Relaxed structures from a DFT study of Sn on Rh's site at the 1/2⟨110⟩ edge dislocation in Rh (Fm-3m)

They can include metastable forms and reference structures, such as a clean host or a free molecule. Learned potentials proposed many of the starting structures, and made any amorphous part.

The defect in the dipole's cell (Rh743Sn), relaxed in PBEsol with the first 504 atoms held:
744
Lattice="41.6992 0 0 0.0692 26.1953 2.3156 0 0 9.2623" pbc="T T T"
Rh 36.153 1.019 0.745
Rh 14 1.176 0.719
Rh 38.925 1.153 0.724
Rh 0.006 1.285 0.7
Rh 11.214 1.309 0.691
Rh 2.791 1.379 0.671
Rh 5.601 1.407 0.656
Rh 8.422 1.389 0.664
Rh 22.491 7.32 0.716
Rh 25.157 7.276 0.715
Rh 27.825 7.275 0.715
Rh 30.493 7.317 0.715
Rh 19.832 7.403 0.717
Rh 33.156 7.396 0.716
Rh 17.188 7.516 0.725
Rh 35.806 7.503 0.72
Rh 38.43 7.634 0.739
Rh 27.861 0.737 0.801
Rh 30.628 0.792 0.788
Rh 33.389 0.894 0.767
Rh 14.578 7.658 0.751
Rh 12.017 7.824 0.811
Rh 41.007 7.792 0.788
Rh 1.848 7.905 0.868
Rh 4.384 7.889 0.949
Rh 9.481 7.899 0.9
Rh 6.939 7.875 0.963
Rh 7.033 3.547 1.344
Rh 12.718 3.399 1.441
Rh 1.308 3.503 1.411
Rh 9.903 3.521 1.391
Rh 4.162 3.551 1.354
Rh 23.738 2.932 1.529
Rh 26.478 2.904 1.532
Rh 29.216 2.93 1.529
Rh 20.998 3.008 1.517
Rh 31.953 3.004 1.519
Rh 18.252 3.119 1.499
Rh 34.696 3.109 1.502
Rh 37.447 3.234 1.481
Rh 15.493 3.253 1.474
Rh 40.213 3.371 1.452
Rh 29.138 9.481 1.477
Rh 31.776 9.541 1.483
Rh 34.407 9.638 1.492
Rh 37.022 9.764 1.509
Rh 13.395 9.936 1.548
Rh 39.62 9.91 1.537
Rh 34.248 16.243 1.51
Rh 36.844 16.389 1.54
Rh 0.509 10.043 1.577
Rh 3.093 10.103 1.615
Rh 5.663 10.103 1.632
Rh 8.229 10.099 1.623
Rh 10.809 10.058 1.59
Rh 39.457 16.518 1.558
Rh 0.388 16.619 1.567
Rh 3.026 16.684 1.574
Rh 5.665 16.708 1.577
Rh 8.304 16.691 1.575
Rh 5.607 5.671 1.94
Rh 2.731 5.662 2.002
Rh 8.459 5.662 1.965
Rh 11.401 5.601 2.108
Rh 16.992 5.339 2.244
Rh 35.967 5.327 2.25
Rh 14.24 5.472 2.208
Rh 38.702 5.452 2.223
Rh 41.498 5.583 2.156
Rh 30.432 11.698 2.241
Rh 7.062 25.436 2.25
Rh 22.426 5.138 2.272
Rh 25.132 5.09 2.277
Rh 27.836 5.09 2.277
Rh 30.541 5.136 2.273
Rh 19.714 5.225 2.262
Rh 33.25 5.219 2.264
Rh 33.052 11.78 2.257
Rh 35.662 11.901 2.276
Rh 38.263 12.043 2.299
Rh 12.157 12.201 2.336
Rh 40.862 12.181 2.328
Rh 32.866 18.359 2.256
Rh 35.438 18.519 2.309
Rh 38.056 18.652 2.33
Rh 1.667 18.846 2.336
Rh 40.704 18.763 2.335
Rh 4.334 18.893 2.336
Rh 7.002 18.897 2.336
Rh 9.669 18.858 2.336
Rh 34.92 25 2.33
Rh 37.693 25.135 2.309
Rh 12.598 25.284 2.283
Rh 40.458 25.262 2.287
Rh 1.52 25.368 2.266
Rh 4.286 25.429 2.251
Rh 9.834 25.385 2.261
Rh 1.765 12.274 2.36
Rh 4.365 12.309 2.383
Rh 6.959 12.308 2.386
Rh 9.555 12.281 2.368
Rh 32.139 24.871 2.355
Rh 15.391 1.105 3.046
Rh 37.538 1.086 3.05
Rh 12.607 1.247 3.021
Rh 40.314 1.221 3.028
Rh 1.398 1.339 3
Rh 4.191 1.401 2.976
Rh 7.014 1.404 2.972
Rh 9.82 1.358 2.991
Rh 23.824 7.293 3.031
Rh 26.491 7.27 3.03
Rh 29.16 7.291 3.031
Rh 21.16 7.357 3.032
Rh 31.826 7.352 3.031
Rh 34.484 7.447 3.033
Rh 18.507 7.456 3.035
Rh 15.878 7.583 3.05
Rh 37.122 7.566 3.042
Rh 31.704 13.924 3.019
Rh 34.305 14.039 3.05
Rh 29.246 0.758 3.112
Rh 32.009 0.839 3.093
Rh 34.77 0.955 3.071
Rh 13.291 7.742 3.093
Rh 39.725 7.71 3.074
Rh 0.58 7.864 3.14
Rh 36.904 14.182 3.078
Rh 39.507 14.319 3.099
Rh 0.423 14.427 3.116
Rh 10.9 14.44 3.12
Rh 3.044 14.491 3.131
Rh 5.663 14.512 3.139
Rh 8.281 14.496 3.134
Rh 36.52 20.767 3.131
Rh 39.245 20.887 3.111
Rh 0.26 20.987 3.099
Rh 2.967 21.057 3.092
Rh 5.671 21.086 3.089
Rh 8.376 21.067 3.091
Rh 3.115 7.908 3.229
Rh 10.748 7.88 3.169
Rh 33.753 20.635 3.176
Rh 5.66 7.875 3.282
Rh 8.213 7.888 3.255
Rh 2.727 3.541 3.696
Rh 5.598 3.55 3.658
Rh 8.47 3.543 3.677
Rh 11.318 3.47 3.736
Rh 25.108 2.911 3.847
Rh 27.847 2.91 3.847
Rh 22.369 2.965 3.84
Rh 30.584 2.962 3.841
Rh 19.627 3.06 3.824
Rh 33.324 3.054 3.827
Rh 16.875 3.184 3.803
Rh 36.07 3.17 3.808
Rh 14.108 3.325 3.774
Rh 38.828 3.302 3.783
Rh 41.604 3.441 3.75
Rh 27.818 9.467 3.79
Rh 30.457 9.506 3.795
Rh 33.093 9.586 3.803
Rh 35.717 9.698 3.815
Rh 38.323 9.835 3.837
Rh 14.689 9.859 3.846
Rh 32.954 16.171 3.806
Rh 35.545 16.317 3.842
Rh 1.567 23.199 3.843
Rh 9.782 23.215 3.841
Rh 4.304 23.256 3.836
Rh 7.043 23.263 3.835
Rh 12.102 10.006 3.884
Rh 40.914 9.983 3.872
Rh 1.802 10.084 3.913
Rh 4.38 10.106 3.942
Rh 6.945 10.101 3.946
Rh 9.517 10.087 3.924
Rh 38.149 16.457 3.866
Rh 40.77 16.573 3.879
Rh 1.706 16.656 3.886
Rh 4.346 16.701 3.892
Rh 6.985 16.704 3.892
Rh 9.623 16.667 3.887
Rh 32.239 22.713 3.938
Rh 35.018 22.852 3.903
Rh 37.778 22.985 3.877
Rh 40.526 23.104 3.858
Rh 9.921 5.642 4.338
Rh 4.181 5.672 4.271
Rh 7.027 5.668 4.258
Rh 1.252 5.631 4.398
Rh 15.623 5.404 4.545
Rh 12.839 5.542 4.488
Rh 40.089 5.519 4.515
Rh 23.779 5.109 4.591
Rh 26.484 5.084 4.593
Rh 29.188 5.107 4.591
Rh 21.071 5.178 4.583
Rh 31.895 5.173 4.585
Rh 18.355 5.279 4.57
Rh 34.607 5.27 4.573
Rh 37.33 5.388 4.554
Rh 31.743 11.733 4.564
Rh 34.359 11.836 4.581
Rh 36.964 11.971 4.602
Rh 39.562 12.115 4.629
Rh 34.145 18.441 4.602
Rh 36.742 18.589 4.638
Rh 39.378 18.711 4.65
Rh 36.308 25.068 4.635
Rh 39.076 25.2 4.614
Rh 0.14 25.319 4.592
Rh 11.216 25.34 4.587
Rh 2.901 25.405 4.573
Rh 5.673 25.44 4.565
Rh 8.449 25.417 4.569
Rh 0.464 12.235 4.659
Rh 10.856 12.248 4.668
Rh 3.066 12.298 4.689
Rh 5.662 12.311 4.703
Rh 8.256 12.3 4.695
Rh 0.334 18.808 4.651
Rh 3 18.874 4.652
Rh 5.669 18.9 4.652
Rh 8.336 18.883 4.652
Rh 30.748 24.82 4.686
Rh 33.53 24.933 4.658
Rh 0.006 1.285 5.331
Rh 11.214 1.309 5.322
Rh 2.791 1.379 5.302
Rh 5.601 1.407 5.287
Rh 8.422 1.389 5.295
Rh 22.491 7.32 5.347
Rh 25.157 7.276 5.346
Rh 27.825 7.275 5.346
Rh 30.493 7.317 5.347
Rh 19.832 7.403 5.348
Rh 33.156 7.396 5.347
Rh 27.861 0.737 5.432
Rh 30.628 0.792 5.419
Rh 33.389 0.894 5.398
Rh 36.153 1.019 5.376
Rh 14 1.176 5.35
Rh 38.925 1.153 5.355
Rh 17.188 7.516 5.356
Rh 35.806 7.503 5.351
Rh 38.43 7.634 5.37
Rh 14.578 7.658 5.382
Rh 12.017 7.824 5.443
Rh 41.007 7.792 5.419
Rh 33.005 13.975 5.351
Rh 35.604 14.11 5.38
Rh 38.204 14.253 5.405
Rh 40.813 14.378 5.423
Rh 1.733 14.465 5.44
Rh 9.59 14.474 5.443
Rh 37.885 20.829 5.435
Rh 40.603 20.94 5.42
Rh 1.614 21.026 5.41
Rh 9.729 21.04 5.409
Rh 4.32 21.077 5.406
Rh 7.023 21.083 5.405
Rh 1.848 7.905 5.5
Rh 9.481 7.899 5.531
Rh 4.354 14.506 5.452
Rh 6.972 14.509 5.454
Rh 32.336 20.574 5.542
Rh 35.145 20.702 5.464
Rh 4.384 7.889 5.58
Rh 6.939 7.875 5.594
Rh 1.308 3.503 6.042
Rh 7.033 3.547 5.975
Rh 9.903 3.521 6.022
Rh 4.162 3.551 5.985
Rh 20.998 3.008 6.148
Rh 18.252 3.119 6.13
Rh 34.696 3.109 6.133
Rh 37.447 3.234 6.112
Rh 15.493 3.252 6.105
Rh 12.718 3.399 6.072
Rh 40.213 3.371 6.083
Rh 29.138 9.481 6.108
Rh 31.776 9.541 6.114
Rh 34.407 9.638 6.123
Rh 37.022 9.764 6.14
Rh 34.248 16.243 6.141
Rh 5.673 23.266 6.15
Rh 23.738 2.932 6.16
Rh 26.478 2.904 6.163
Rh 29.216 2.93 6.161
Rh 31.953 3.004 6.15
Rh 13.395 9.936 6.179
Rh 39.62 9.91 6.169
Rh 0.509 10.043 6.208
Rh 3.093 10.103 6.246
Rh 10.809 10.058 6.221
Rh 36.844 16.389 6.171
Rh 39.457 16.518 6.189
Rh 0.388 16.619 6.198
Rh 3.026 16.684 6.205
Rh 5.665 16.708 6.208
Rh 8.304 16.691 6.206
Rh 33.633 22.782 6.235
Rh 36.4 22.92 6.205
Rh 39.153 23.047 6.183
Rh 0.198 23.155 6.166
Rh 2.935 23.233 6.154
Rh 8.413 23.245 6.153
Rh 11.152 23.174 6.163
Rh 5.663 10.103 6.263
Rh 8.229 10.099 6.254
Rh 2.731 5.662 6.633
Rh 5.607 5.671 6.571
Rh 8.459 5.662 6.597
Rh 11.401 5.601 6.739
Rh 14.24 5.472 6.839
Rh 41.498 5.583 6.787
Rh 22.426 5.138 6.903
Rh 25.132 5.09 6.908
Rh 27.836 5.09 6.908
Rh 30.541 5.136 6.904
Rh 19.714 5.225 6.893
Rh 33.25 5.219 6.895
Rh 16.992 5.339 6.875
Rh 35.967 5.327 6.881
Rh 38.702 5.452 6.854
Rh 30.432 11.698 6.872
Rh 33.052 11.78 6.888
Rh 35.662 11.901 6.907
Rh 38.263 12.043 6.93
Rh 32.866 18.359 6.887
Rh 35.438 18.519 6.94
Rh 37.693 25.135 6.94
Rh 12.598 25.284 6.914
Rh 40.458 25.262 6.919
Rh 1.52 25.368 6.897
Rh 4.286 25.429 6.883
Rh 7.062 25.436 6.881
Rh 9.834 25.385 6.892
Rh 12.157 12.201 6.967
Rh 40.862 12.181 6.959
Rh 1.765 12.274 6.991
Rh 4.365 12.309 7.014
Rh 6.959 12.308 7.017
Rh 9.555 12.281 6.999
Rh 38.056 18.652 6.961
Rh 1.667 18.846 6.967
Rh 40.704 18.763 6.967
Rh 4.334 18.893 6.967
Rh 7.002 18.897 6.967
Rh 9.669 18.858 6.967
Rh 32.139 24.871 6.986
Rh 34.92 25 6.961
Rh 1.398 1.339 7.631
Rh 4.191 1.401 7.607
Rh 7.014 1.404 7.603
Rh 9.82 1.358 7.622
Rh 31.704 13.924 7.65
Rh 29.246 0.758 7.742
Rh 32.009 0.839 7.724
Rh 34.77 0.955 7.702
Rh 15.391 1.105 7.677
Rh 37.538 1.086 7.681
Rh 12.607 1.247 7.652
Rh 40.314 1.221 7.659
Rh 23.824 7.293 7.662
Rh 26.491 7.27 7.661
Rh 29.16 7.291 7.662
Rh 21.16 7.357 7.663
Rh 31.826 7.352 7.662
Rh 34.484 7.447 7.663
Rh 18.507 7.456 7.666
Rh 15.878 7.583 7.681
Rh 37.122 7.566 7.673
Rh 13.291 7.742 7.723
Rh 39.725 7.71 7.705
Rh 34.305 14.039 7.682
Rh 36.904 14.182 7.709
Rh 39.507 14.319 7.73
Rh 0.423 14.427 7.747
Rh 39.245 20.887 7.742
Rh 0.26 20.987 7.73
Rh 2.967 21.057 7.723
Rh 5.671 21.086 7.721
Rh 8.376 21.067 7.722
Rh 0.58 7.864 7.771
Rh 10.748 7.88 7.8
Rh 10.9 14.44 7.751
Rh 3.044 14.491 7.762
Rh 5.663 14.512 7.77
Rh 8.281 14.496 7.765
Rh 33.753 20.635 7.808
Rh 36.52 20.767 7.763
Rh 3.115 7.909 7.86
Rh 5.66 7.875 7.913
Rh 8.213 7.888 7.885
Rh 2.727 3.541 8.327
Rh 5.598 3.55 8.288
Rh 8.47 3.543 8.308
Rh 16.874 3.183 8.434
Rh 36.07 3.17 8.439
Rh 14.108 3.325 8.405
Rh 38.828 3.302 8.414
Rh 41.604 3.441 8.381
Rh 11.318 3.469 8.366
Rh 27.818 9.467 8.421
Rh 30.457 9.506 8.426
Rh 33.093 9.586 8.434
Rh 35.717 9.698 8.446
Rh 32.954 16.171 8.437
Rh 25.108 2.911 8.478
Rh 27.847 2.91 8.478
Rh 22.369 2.965 8.471
Rh 30.584 2.962 8.472
Rh 19.627 3.06 8.455
Rh 33.324 3.054 8.457
Rh 38.323 9.835 8.468
Rh 14.689 9.859 8.477
Rh 12.102 10.006 8.515
Rh 40.914 9.983 8.503
Rh 1.802 10.084 8.544
Rh 35.545 16.317 8.473
Rh 38.149 16.457 8.497
Rh 40.77 16.573 8.51
Rh 1.706 16.656 8.517
Rh 4.346 16.701 8.523
Rh 6.985 16.704 8.523
Rh 9.623 16.667 8.518
Rh 35.018 22.852 8.534
Rh 37.778 22.985 8.508
Rh 40.526 23.104 8.489
Rh 1.567 23.199 8.474
Rh 9.782 23.215 8.472
Rh 4.304 23.256 8.467
Rh 7.043 23.263 8.466
Rh 4.38 10.106 8.573
Rh 6.945 10.101 8.577
Rh 9.517 10.087 8.555
Rh 32.239 22.713 8.569
Rh 4.181 5.672 8.902
Rh 7.027 5.668 8.889
Rh 1.251 5.631 9.029
Rh 9.921 5.642 8.969
Rh 12.839 5.542 9.119
Rh 40.089 5.519 9.145
Rh 23.779 5.109 9.221
Rh 26.484 5.084 9.224
Rh 29.188 5.107 9.222
Rh 21.071 5.178 9.214
Rh 31.895 5.173 9.216
Rh 18.355 5.279 9.201
Rh 34.607 5.27 9.204
Rh 15.623 5.404 9.176
Rh 37.33 5.388 9.185
Rh 31.743 11.733 9.195
Rh 34.359 11.836 9.212
Rh 36.964 11.971 9.233
Rh 34.145 18.441 9.233
Rh 39.076 25.2 9.245
Rh 0.14 25.319 9.223
Rh 11.216 25.34 9.218
Rh 2.901 25.405 9.204
Rh 5.673 25.44 9.196
Rh 8.449 25.417 9.2
Rh 39.562 12.115 9.259
Rh 0.464 12.235 9.29
Rh 10.856 12.248 9.299
Rh 3.066 12.298 9.32
Rh 5.662 12.311 9.334
Rh 8.256 12.3 9.326
Rh 36.742 18.589 9.269
Rh 39.378 18.711 9.28
Rh 0.334 18.808 9.282
Rh 3 18.874 9.282
Rh 5.669 18.9 9.283
Rh 8.336 18.883 9.282
Rh 30.748 24.82 9.317
Rh 33.53 24.933 9.288
Rh 36.308 25.068 9.266
Rh 33.005 13.975 9.982
Rh 35.604 14.11 10.011
Rh 38.204 14.253 10.035
Rh 1.614 21.026 10.041
Rh 9.729 21.04 10.04
Rh 4.32 21.078 10.036
Rh 7.023 21.083 10.036
Rh 40.813 14.378 10.054
Rh 1.733 14.465 10.071
Rh 4.354 14.506 10.083
Rh 6.972 14.509 10.085
Rh 9.59 14.474 10.074
Rh 35.145 20.702 10.095
Rh 37.885 20.829 10.066
Rh 40.603 20.94 10.051
Rh 32.336 20.574 10.173
Rh 36.4 22.92 10.836
Rh 39.153 23.047 10.813
Rh 0.198 23.155 10.796
Rh 2.935 23.233 10.785
Rh 8.413 23.245 10.784
Rh 11.152 23.174 10.794
Rh 5.673 23.266 10.781
Rh 33.633 22.782 10.866
Rh 16.779 1.035 0.743
Rh 25.087 0.742 0.802
Rh 22.315 0.799 0.788
Rh 19.548 0.902 0.766
Rh 23.936 16.076 1.427
Rh 29.079 16.064 1.432
Rh 21.224 9.545 1.484
Rh 23.86 9.482 1.477
Rh 26.499 9.462 1.474
Rh 18.596 9.646 1.496
Rh 15.986 9.781 1.516
Rh 21.354 16.092 1.49
Rh 31.661 16.115 1.468
Rh 18.771 16.247 1.508
Rh 16.175 16.404 1.537
Rh 13.565 16.534 1.557
Rh 10.939 16.633 1.567
Rh 25.234 18.298 2.087
Rh 27.794 18.284 2.096
Rh 22.577 11.699 2.241
Rh 25.195 11.663 2.229
Rh 27.812 11.662 2.229
Rh 22.697 18.271 2.186
Rh 30.33 18.261 2.17
Rh 19.957 11.781 2.259
Rh 17.35 11.912 2.278
Rh 14.753 12.063 2.304
Rh 20.12 18.357 2.3
Rh 17.573 18.531 2.309
Rh 14.964 18.669 2.332
Rh 12.325 18.78 2.335
Rh 18.146 25.013 2.331
Rh 15.367 25.155 2.307
Rh 23.73 24.797 2.386
Rh 26.547 24.769 2.397
Rh 29.356 24.786 2.383
Rh 20.935 24.88 2.358
Rh 21.311 13.915 3.028
Rh 23.912 13.874 2.99
Rh 26.507 13.859 2.978
Rh 29.102 13.868 2.99
Rh 26.476 0.733 3.118
Rh 20.932 0.845 3.092
Rh 23.699 0.763 3.111
Rh 18.166 0.965 3.07
Rh 18.711 14.044 3.051
Rh 16.113 14.196 3.078
Rh 13.512 14.337 3.101
Rh 16.522 20.784 3.139
Rh 13.795 20.907 3.113
Rh 11.083 21.004 3.098
Rh 19.295 20.651 3.195
Rh 22.216 20.548 3.327
Rh 30.873 20.53 3.305
Rh 25.124 20.51 3.414
Rh 27.959 20.499 3.413
Rh 25.228 16.069 3.734
Rh 27.794 16.064 3.736
Rh 22.541 9.508 3.796
Rh 25.18 9.467 3.79
Rh 19.909 9.59 3.805
Rh 17.289 9.71 3.82
Rh 22.654 16.084 3.769
Rh 30.369 16.079 3.764
Rh 20.063 16.17 3.812
Rh 17.472 16.324 3.84
Rh 14.873 16.472 3.865
Rh 12.254 16.588 3.879
Rh 20.823 22.722 3.939
Rh 18.031 22.868 3.912
Rh 15.272 23.005 3.879
Rh 12.522 23.125 3.856
Rh 23.678 22.641 3.996
Rh 26.547 22.626 4.025
Rh 29.41 22.626 3.993
Rh 23.976 18.283 4.429
Rh 26.521 18.297 4.393
Rh 29.065 18.265 4.441
Rh 23.887 11.675 4.549
Rh 26.504 11.657 4.543
Rh 29.122 11.675 4.55
Rh 21.422 18.304 4.512
Rh 31.598 18.293 4.531
Rh 21.266 11.738 4.564
Rh 18.652 11.842 4.583
Rh 16.05 11.985 4.606
Rh 13.455 12.137 4.635
Rh 18.857 18.445 4.595
Rh 16.274 18.602 4.638
Rh 13.649 18.728 4.648
Rh 16.753 25.086 4.636
Rh 13.981 25.222 4.611
Rh 10.998 18.823 4.651
Rh 22.328 24.826 4.689
Rh 25.134 24.775 4.709
Rh 27.955 24.769 4.708
Rh 19.539 24.942 4.659
Rh 22.613 13.891 5.322
Rh 25.212 13.864 5.295
Rh 27.804 13.86 5.297
Rh 30.403 13.889 5.318
Rh 25.088 0.743 5.432
Rh 22.315 0.798 5.419
Rh 19.55 0.902 5.397
Rh 16.78 1.034 5.373
Rh 20.008 13.977 5.354
Rh 17.41 14.119 5.378
Rh 14.814 14.27 5.406
Rh 12.206 14.394 5.426
Rh 15.158 20.848 5.439
Rh 12.439 20.959 5.42
Rh 17.907 20.716 5.478
Rh 20.75 20.59 5.56
Rh 23.691 20.525 5.69
Rh 26.538 20.503 5.739
Rh 29.4 20.504 5.693
Rh 26.513 16.068 6.048
Rh 21.224 9.545 6.115
Rh 23.861 9.482 6.108
Rh 26.499 9.463 6.105
Rh 18.596 9.645 6.127
Rh 15.987 9.782 6.147
Rh 21.361 16.121 6.099
Rh 23.947 16.066 6.063
Rh 29.08 16.065 6.062
Rh 31.662 16.115 6.1
Rh 18.767 16.241 6.141
Rh 16.177 16.402 6.171
Rh 13.566 16.534 6.188
Rh 10.939 16.633 6.198
Rh 19.433 22.788 6.241
Rh 16.653 22.935 6.208
Rh 13.897 23.067 6.182
Rh 25.112 22.634 6.332
Rh 27.979 22.621 6.332
Rh 22.242 22.68 6.276
Rh 30.834 22.656 6.278
Rh 22.713 18.283 6.725
Rh 25.241 18.293 6.716
Rh 27.797 18.287 6.721
Rh 30.332 18.261 6.801
Rh 20.15 18.355 6.835
Rh 22.576 11.697 6.872
Rh 25.194 11.665 6.861
Rh 27.813 11.661 6.86
Rh 19.958 11.777 6.888
Rh 17.35 11.913 6.91
Rh 14.752 12.062 6.936
Rh 17.59 18.527 6.936
Rh 15.367 25.154 6.938
Rh 14.968 18.668 6.957
Rh 12.327 18.78 6.966
Rh 23.729 24.796 7.016
Rh 26.545 24.768 7.026
Rh 29.356 24.786 7.014
Rh 20.933 24.881 6.989
Rh 18.147 25.011 6.961
Rh 21.31 13.926 7.649
Rh 23.918 13.86 7.619
Rh 26.51 13.858 7.609
Rh 29.103 13.868 7.62
Rh 20.933 0.845 7.724
Rh 23.7 0.764 7.743
Rh 18.165 0.966 7.701
Rh 18.702 14.022 7.676
Rh 16.111 14.196 7.709
Rh 13.512 14.336 7.732
Rh 13.798 20.906 7.743
Rh 11.083 21.004 7.729
Rh 26.478 0.736 7.75
Rh 19.31 20.641 7.82
Rh 16.528 20.78 7.771
Rh 30.875 20.53 7.936
Rh 22.28 20.597 7.932
Rh 25.119 20.512 8.045
Rh 27.96 20.5 8.044
Rh 22.541 9.509 8.427
Rh 25.18 9.467 8.421
Rh 19.908 9.59 8.436
Rh 20.052 16.132 8.43
Rh 22.66 16.062 8.382
Rh 25.231 16.068 8.365
Rh 27.797 16.061 8.366
Rh 30.37 16.08 8.395
Rh 17.288 9.709 8.45
Rh 17.473 16.325 8.47
Rh 14.871 16.47 8.495
Rh 12.253 16.589 8.51
Rh 18.042 22.862 8.537
Rh 15.274 23.003 8.509
Rh 12.523 23.124 8.488
Rh 29.412 22.626 8.624
Rh 20.834 22.72 8.576
Rh 23.704 22.661 8.642
Rh 26.545 22.628 8.655
Rh 26.528 18.295 9.025
Rh 23.988 18.286 9.054
Rh 29.061 18.265 9.071
Sn 21.419 18.372 9.143
Rh 21.266 11.739 9.196
Rh 23.886 11.674 9.182
Rh 26.504 11.658 9.175
Rh 29.122 11.675 9.181
Rh 18.651 11.838 9.216
Rh 16.049 11.986 9.238
Rh 31.597 18.293 9.163
Rh 18.843 18.441 9.244
Rh 13.982 25.222 9.241
Rh 13.455 12.137 9.267
Rh 16.266 18.603 9.267
Rh 13.654 18.728 9.28
Rh 11 18.823 9.282
Rh 22.329 24.831 9.319
Rh 25.141 24.784 9.343
Rh 27.955 24.77 9.339
Rh 19.54 24.944 9.289
Rh 16.755 25.084 9.264
Rh 25.21 13.864 9.927
Rh 27.803 13.861 9.928
Rh 30.403 13.889 9.949
Rh 22.612 13.89 9.95
Rh 20.009 13.974 9.983
Rh 17.412 14.12 10.01
Rh 14.815 14.27 10.038
Rh 12.206 14.394 10.057
Rh 17.902 20.72 10.108
Rh 15.156 20.849 10.07
Rh 12.438 20.958 10.051
Rh 20.724 20.642 10.234
Rh 23.692 20.529 10.342
Rh 29.402 20.505 10.324
Rh 26.54 20.501 10.368
Rh 26.509 16.07 10.678
Rh 16.649 22.937 10.838
Rh 13.897 23.067 10.814
Rh 22.258 22.677 10.918
Rh 30.834 22.656 10.909
Rh 19.409 22.81 10.875
Rh 25.121 22.635 10.97
Rh 27.978 22.621 10.962
